Relaxed structures: Fd-3m MgAl2O4(100) on I-42d AgAlS2(101)

2 cells of MgAl2O4(100) on 2 of AgAlS2(101), with [011] along [010]; the film is strained by +3.1% and +0.1% in the plane and −1.8% along its normal. The learned potential PET-MAD placed the film on the substrate, for up to three pairs of terminations. DFT then relaxed up to 6 Å on each side of the interface, with the rest of the substrate held and the rest of the film rigid, and the same atoms of each slab alone.

The interface (16 Ag, 52 Al, 18 Mg, 72 O and 32 S atoms), relaxed in r2SCAN+rVV10:
190
Lattice="5.7075 0 0 0 11.7561 0 0 0 51.2" pbc="T T F"
S 2.004 2.576 6.816
S 4.857 8.454 6.816
Ag 0.199 1.154 7.293
Ag 3.052 7.032 7.293
Ag 0.299 3.887 8.074
Ag 3.152 9.765 8.074
S 4.156 0.287 8.622
S 1.302 6.165 8.622
Al 2.778 2.108 8.834
Al 5.631 7.986 8.834
S 4.008 3.885 9.56
S 1.154 9.763 9.56
Al 2.858 5.718 10.212
Al 0.005 11.596 10.212
S 1.434 1.535 10.598
S 4.288 7.413 10.598
Ag 5.686 3.453 11.435
Ag 2.833 9.331 11.435
S 1.679 5.259 12.07
S 4.532 11.137 12.07
Ag 2.854 1.197 12.694
Ag 0 7.075 12.694
S 4.281 3.135 13.538
S 1.427 9.013 13.538
Al 2.854 4.829 13.941
Al 0 10.707 13.941
S 1.175 0.767 14.565
S 4.029 6.645 14.565
Al 0 2.583 15.189
Al 2.854 8.461 15.189
S 1.427 4.276 15.592
S 4.281 10.154 15.592
Ag 2.854 0.336 16.436
Ag 0 6.214 16.436
S 4.532 2.152 17.06
S 1.679 8.03 17.06
Ag 2.854 3.968 17.684
Ag 0 9.846 17.684
S 1.427 0.028 18.527
S 4.281 5.906 18.527
Al 0 1.722 18.931
Al 2.854 7.6 18.931
S 1.175 3.538 19.555
S 4.029 9.416 19.555
Al 0 5.353 20.178
Al 2.854 11.232 20.178
S 4.255 1.185 20.539
S 1.422 7.059 20.571
Ag 0.392 9.319 21.129
Ag 2.964 3.188 21.379
S 4.574 4.941 22.098
S 1.952 10.934 22.26
Ag 5.488 0.386 22.555
Ag 2.953 6.779 22.578
S 4.355 8.822 22.972
S 1.177 2.539 23.067
Al 0.232 4.408 23.845
Al 3.331 10.341 24.272
S 1.206 6.481 24.396
S 4.017 0.799 24.754
Al 5.475 8.325 24.786
Al 1.988 1.962 25.036
O 5.165 4.217 25.427
S 1.555 9.662 25.547
O 4.541 9.908 25.677
S 2.378 3.936 25.878
O 4.619 7.273 25.953
Al 5.492 5.788 26.104
Al 5.66 11.313 26.089
O 1.083 0.981 26.177
Mg 4.428 2.893 26.826
Mg 4.253 8.661 27.215
O 0.227 5.61 27.837
O 0.048 11.201 27.899
Al 1.524 1.104 28.047
O 0.234 2.64 28.14
Al 1.653 4.016 28.089
O 2.569 11.341 28.148
O 2.867 2.471 28.238
Al 1.451 9.919 28.222
O 2.66 5.574 28.28
Al 1.516 6.953 28.343
O 0.223 8.423 28.253
O 2.696 8.434 28.292
Mg 4.358 5.542 29.145
Mg 4.23 11.424 29.119
O 1.427 1.286 29.98
O 1.487 3.838 29.996
Al 2.92 2.545 30.11
Al 0.049 2.584 30.074
O 1.428 7.178 30.145
O 1.434 9.735 30.09
O 4.34 1.278 30.229
O 4.35 3.876 30.207
O 4.324 7.177 30.232
Al 0.022 8.469 30.163
Al 2.887 8.47 30.185
O 4.307 9.757 30.214
Mg 1.495 5.463 31.093
Mg 1.474 11.426 31.078
O 3.072 2.582 32.036
O 5.596 2.583 32.036
O 3.072 8.46 32.036
O 5.596 8.461 32.036
Al 4.334 1.113 32.116
Al 4.334 4.052 32.115
Al 4.334 6.991 32.116
Al 4.334 9.93 32.115
O 3.072 5.522 32.195
O 5.596 5.521 32.195
O 3.072 11.4 32.195
O 5.596 11.399 32.195
Mg 1.48 2.582 33.136
Mg 1.48 8.46 33.136
O 4.333 0.93 34.004
O 4.335 4.234 34.005
O 4.333 6.808 34.004
O 4.335 10.112 34.005
Al 0.053 5.521 34.094
Al 2.907 5.521 34.094
Al 0.053 11.399 34.094
Al 2.907 11.399 34.094
O 1.48 0.93 34.185
O 1.48 4.234 34.185
O 1.48 6.808 34.185
O 1.48 10.112 34.185
Mg 4.334 2.582 35.053
Mg 4.334 8.46 35.053
O 0.218 5.521 35.993
O 2.742 5.522 35.993
O 0.218 11.399 35.993
O 2.742 11.4 35.993
Al 1.48 1.113 36.073
Al 1.48 4.052 36.074
Al 1.48 6.991 36.073
Al 1.48 9.93 36.074
O 0.218 2.583 36.153
O 2.742 2.582 36.153
O 0.218 8.461 36.153
O 2.742 8.46 36.153
Mg 4.334 5.521 37.094
Mg 4.334 11.399 37.094
O 1.481 1.295 37.963
O 1.479 3.869 37.962
O 1.481 7.173 37.963
O 1.479 9.747 37.962
O 4.334 1.295 38.142
Al 0.054 2.581 38.052
Al 2.907 2.582 38.052
O 4.334 3.869 38.142
O 4.334 7.173 38.142
Al 0.054 8.46 38.052
Al 2.907 8.46 38.052
O 4.334 9.747 38.142
Mg 1.541 5.521 38.995
Mg 1.541 11.399 38.995
O 5.601 2.591 39.941
O 5.601 8.469 39.941
Al 4.348 1.111 40.014
O 3.066 2.585 39.967
Al 4.312 4.026 40.048
O 5.615 5.443 40.02
Al 4.348 6.989 40.014
O 3.066 8.463 39.967
Al 4.312 9.905 40.048
O 5.615 11.321 40.02
O 3.106 5.516 40.151
O 3.106 11.394 40.151
Mg 1.467 2.731 41.075
Mg 1.467 8.609 41.075
O 4.478 0.903 41.838
Al 0.139 5.458 41.816
O 4.478 6.781 41.838
Al 0.139 11.336 41.816
O 1.392 0.98 42.056
O 4.4 4.225 42.072
Al 2.999 5.6 42.137
O 1.392 6.858 42.056
O 4.4 10.103 42.072
Al 2.999 11.478 42.137
O 1.569 4.387 42.174
O 1.569 10.265 42.174
Mg 4.428 2.276 43.263
Mg 4.428 8.154 43.263
Al 1.516 1.405 43.799
Al 1.516 7.283 43.799
O 3.097 0.812 43.899
O 3.097 6.69 43.899
O 0.212 2.209 44.399
O 0.212 8.087 44.399

The strained slab of Fd-3m MgAl2O4(100) alone (36 Al, 18 Mg and 72 O atoms), relaxed in r2SCAN+rVV10:
126
Lattice="5.7075 0 0 0 11.7561 0 0 0 32" pbc="T T F"
O 4.58 3.996 6.723
O 4.575 10.191 6.703
O 4.471 7.071 6.801
Al 4.864 5.54 7.209
O 0.424 1.208 7.319
Al 5.472 11.402 7.326
Mg 4.595 2.554 7.831
Mg 4.365 8.628 7.758
O 0.224 5.563 8.787
Al 1.427 1.207 8.944
O 2.759 2.614 9.012
O 2.662 5.564 9.008
O 2.56 11.447 8.966
Al 1.514 7.005 9.132
O 0.274 8.46 9.116
O 2.755 8.512 9.108
O 0.124 11.179 9.066
O 0.233 2.778 9.235
Al 1.532 4.129 9.165
Al 1.507 9.957 9.242
Mg 4.318 5.53 10.041
Mg 4.175 11.384 10.072
O 1.475 1.339 10.91
Al 2.93 2.583 11.011
O 1.539 3.907 11.004
O 1.479 7.182 10.975
Al 0.043 8.464 11.04
O 1.499 9.732 11.046
O 4.335 1.303 11.116
Al 0.067 2.619 11.056
O 4.342 3.898 11.146
O 4.343 7.168 11.131
Al 2.932 8.456 11.057
O 4.327 9.746 11.144
Mg 1.495 5.543 12.04
Mg 1.474 11.454 11.996
O 3.077 2.587 12.949
O 5.601 2.588 12.95
O 3.077 8.465 12.949
O 5.601 8.467 12.95
Al 4.34 1.119 13.03
Al 4.339 4.057 13.03
Al 4.34 6.997 13.03
Al 4.339 9.935 13.03
O 3.078 5.527 13.109
O 5.601 5.526 13.109
O 3.078 11.405 13.109
O 5.601 11.404 13.109
Mg 1.486 2.587 14.05
Mg 1.486 8.466 14.05
O 4.338 0.935 14.918
O 4.34 4.24 14.919
O 4.338 6.814 14.918
O 4.34 10.118 14.919
Al 0.059 5.527 15.008
Al 2.913 5.526 15.008
Al 0.059 11.405 15.008
Al 2.913 11.404 15.008
O 1.486 0.935 15.099
O 1.486 4.239 15.098
O 1.486 6.814 15.099
O 1.486 10.117 15.098
Mg 4.34 2.587 15.966
Mg 4.34 8.465 15.966
O 0.223 5.526 16.907
O 2.748 5.527 16.907
O 0.223 11.404 16.907
O 2.748 11.406 16.907
Al 1.485 1.118 16.987
Al 1.486 4.058 16.988
Al 1.485 6.996 16.987
Al 1.486 9.936 16.988
O 0.224 2.588 17.067
O 2.748 2.587 17.066
O 0.224 8.466 17.067
O 2.748 8.465 17.066
Mg 4.34 5.527 18.008
Mg 4.34 11.405 18.008
O 1.487 1.301 18.877
O 1.484 3.874 18.876
O 1.487 7.179 18.877
O 1.484 9.753 18.876
Al 0.059 2.587 18.966
Al 2.912 2.587 18.966
Al 0.059 8.465 18.966
Al 2.912 8.466 18.966
O 4.339 1.3 19.056
O 4.34 3.874 19.056
O 4.339 7.179 19.056
O 4.34 9.752 19.056
Mg 1.547 5.526 19.909
Mg 1.547 11.404 19.909
Al 4.354 1.116 20.928
O 3.072 2.59 20.881
O 5.607 2.597 20.855
O 5.62 5.448 20.934
Al 4.354 6.994 20.928
O 3.072 8.468 20.881
O 5.607 8.475 20.855
O 5.62 11.326 20.934
Al 4.317 4.032 20.962
Al 4.317 9.91 20.962
O 3.112 5.521 21.065
O 3.112 11.399 21.065
Mg 1.472 2.736 21.989
Mg 1.472 8.614 21.989
Al 0.144 5.463 22.73
Al 0.144 11.342 22.73
O 4.483 0.908 22.752
O 4.483 6.786 22.752
O 1.397 0.986 22.97
O 4.405 4.23 22.986
O 1.397 6.864 22.97
O 4.405 10.108 22.986
O 1.575 4.392 23.088
Al 3.004 5.605 23.051
O 1.575 10.27 23.088
Al 3.004 11.483 23.051
Mg 4.433 2.281 24.177
Mg 4.433 8.159 24.177
Al 1.522 1.41 24.712
Al 1.522 7.288 24.712
O 3.103 0.817 24.813
O 3.103 6.695 24.813
O 0.218 2.214 25.313
O 0.218 8.092 25.313

The interface (16 Ag, 52 Al, 18 Mg, 72 O and 32 S atoms), relaxed in r2SCAN+rVV10:
190
Lattice="5.7075 0 0 0 11.7561 0 0 0 51.2" pbc="T T F"
S 4.214 0.353 6.506
S 1.361 6.231 6.506
S 4.085 3.973 7.308
S 1.231 9.851 7.308
Al 3.216 1.971 7.522
Al 0.363 7.849 7.522
Al 2.831 5.673 8.057
Al 5.684 11.551 8.057
S 1.316 1.601 8.578
S 4.169 7.479 8.578
Ag 5.572 3.585 9.318
Ag 2.718 9.463 9.318
S 1.691 5.254 9.986
S 4.545 11.132 9.986
Ag 2.859 1.194 10.566
Ag 0.005 7.072 10.566
S 4.281 3.135 11.455
S 1.427 9.013 11.455
Al 2.854 4.829 11.859
Al 0 10.707 11.859
S 1.175 0.767 12.483
S 4.029 6.645 12.483
Al 0 2.583 13.107
Al 2.854 8.461 13.107
S 1.427 4.276 13.51
S 4.281 10.154 13.51
Ag 2.854 0.336 14.354
Ag 0 6.214 14.354
S 4.532 2.152 14.978
S 1.679 8.03 14.978
Ag 2.854 3.968 15.601
Ag 0 9.846 15.601
S 1.427 0.028 16.445
S 4.281 5.906 16.445
Al 0 1.722 16.849
Al 2.854 7.6 16.849
S 1.175 3.538 17.473
S 4.029 9.416 17.473
Al 0 5.353 18.096
Al 2.854 11.232 18.096
S 4.281 1.169 18.5
S 1.427 7.047 18.5
Ag 2.854 3.107 19.344
Ag 0 8.985 19.344
S 4.532 4.923 19.967
S 1.679 10.801 19.967
Ag 5.693 0.852 20.599
Ag 2.721 6.64 20.654
S 4.229 8.572 21.418
S 1.437 2.77 21.456
Al 0.004 4.476 21.832
Al 2.861 10.321 21.81
S 4.051 0.364 22.486
S 1.163 6.245 22.64
Al 2.88 2.196 23.109
Al 5.583 8.041 23.134
S 1.299 9.775 23.33
S 4.27 3.955 23.465
Ag 0.132 0.035 24.345
Ag 2.873 5.732 24.624
S 1.869 1.707 25.061
Ag 0.62 3.868 25.09
S 4.466 7.726 25.116
Ag 2.708 10.087 25.3
O 4.298 11.498 26.124
Al 3.711 1.343 26.441
O 4.618 2.76 26.35
O 1.346 5.731 26.459
Al 0.527 7.282 26.482
O 1.272 8.838 26.646
Mg 4.764 10.097 27.317
Mg 4.563 4.23 27.45
O 2.999 1.32 28.165
Al 1.664 5.741 28.35
O 0.252 7.126 28.274
O 2.796 7.215 28.437
Al 1.771 8.749 28.392
O 0.595 1.326 28.475
O 2.926 4.242 28.479
O 3.038 10.201 28.487
Al 1.671 2.774 28.565
O 0.431 4.202 28.555
O 0.475 10.298 28.599
Al 1.734 11.678 28.603
Mg 4.614 1.338 29.406
Mg 4.435 7.214 29.436
O 1.681 5.543 30.323
O 1.71 8.906 30.318
O 1.749 2.989 30.387
Al 0.273 4.292 30.441
Al 3.126 4.298 30.435
Al 3.176 10.156 30.433
O 1.799 11.46 30.413
O 4.56 2.985 30.513
O 4.543 5.564 30.515
O 4.574 8.873 30.515
Al 0.299 10.169 30.452
O 4.586 11.469 30.534
Mg 1.708 7.223 31.341
Mg 1.714 1.351 31.434
O 0.121 4.284 32.336
O 3.304 4.282 32.336
O 0.121 10.162 32.336
O 3.304 10.16 32.336
Al 4.567 2.814 32.417
Al 4.566 5.752 32.416
Al 4.567 8.692 32.417
Al 4.566 11.63 32.416
O 0.121 1.343 32.496
O 3.305 1.344 32.496
O 0.121 7.222 32.496
O 3.305 7.222 32.496
Mg 1.713 4.283 33.437
Mg 1.713 10.161 33.437
O 4.568 0.057 34.306
O 4.565 2.631 34.305
O 4.568 5.935 34.306
O 4.565 8.509 34.305
Al 0.286 1.344 34.395
Al 3.14 1.343 34.395
Al 0.286 7.222 34.395
Al 3.14 7.221 34.395
O 1.713 0.057 34.485
O 1.713 2.631 34.486
O 1.713 5.935 34.485
O 1.713 8.509 34.486
Mg 4.567 4.283 35.353
Mg 4.567 10.161 35.353
O 0.451 1.343 36.294
O 2.975 1.345 36.294
O 0.451 7.221 36.294
O 2.975 7.223 36.294
Al 1.712 2.813 36.374
Al 1.713 5.753 36.375
Al 1.712 8.691 36.374
Al 1.713 11.631 36.375
O 0.451 4.283 36.453
O 2.975 4.282 36.453
O 0.451 10.161 36.453
O 2.975 10.161 36.453
Mg 4.567 1.344 37.395
Mg 4.567 7.222 37.395
O 1.714 2.996 38.264
O 1.712 5.57 38.263
O 1.714 8.874 38.264
O 1.712 11.448 38.263
O 4.566 2.996 38.443
Al 0.286 4.282 38.352
Al 3.139 4.283 38.352
O 4.567 5.57 38.443
O 4.566 8.874 38.443
Al 0.286 10.16 38.352
Al 3.139 10.161 38.352
O 4.567 11.448 38.443
Mg 1.774 1.344 39.296
Mg 1.774 7.222 39.296
O 0.127 4.292 40.242
O 0.127 10.17 40.242
O 0.14 1.265 40.321
Al 4.581 2.811 40.315
O 3.299 4.285 40.267
Al 4.545 5.727 40.349
O 0.14 7.143 40.321
Al 4.581 8.689 40.315
O 3.299 10.164 40.267
Al 4.545 11.605 40.349
O 3.339 1.339 40.452
O 3.339 7.217 40.452
Mg 1.699 4.431 41.376
Mg 1.699 10.309 41.376
Al 0.372 1.281 42.117
O 4.71 2.604 42.139
Al 0.372 7.159 42.117
O 4.71 8.482 42.139
O 4.632 0.047 42.373
Al 3.231 1.422 42.438
O 1.624 2.681 42.357
O 4.632 5.925 42.373
Al 3.231 7.3 42.438
O 1.624 8.559 42.357
O 1.802 0.209 42.475
O 1.802 6.088 42.475
Mg 4.66 3.976 43.564
Mg 4.66 9.854 43.564
Al 1.749 3.106 44.099
Al 1.749 8.984 44.099
O 3.33 2.512 44.2
O 3.33 8.39 44.2
O 0.445 3.909 44.7
O 0.445 9.787 44.7
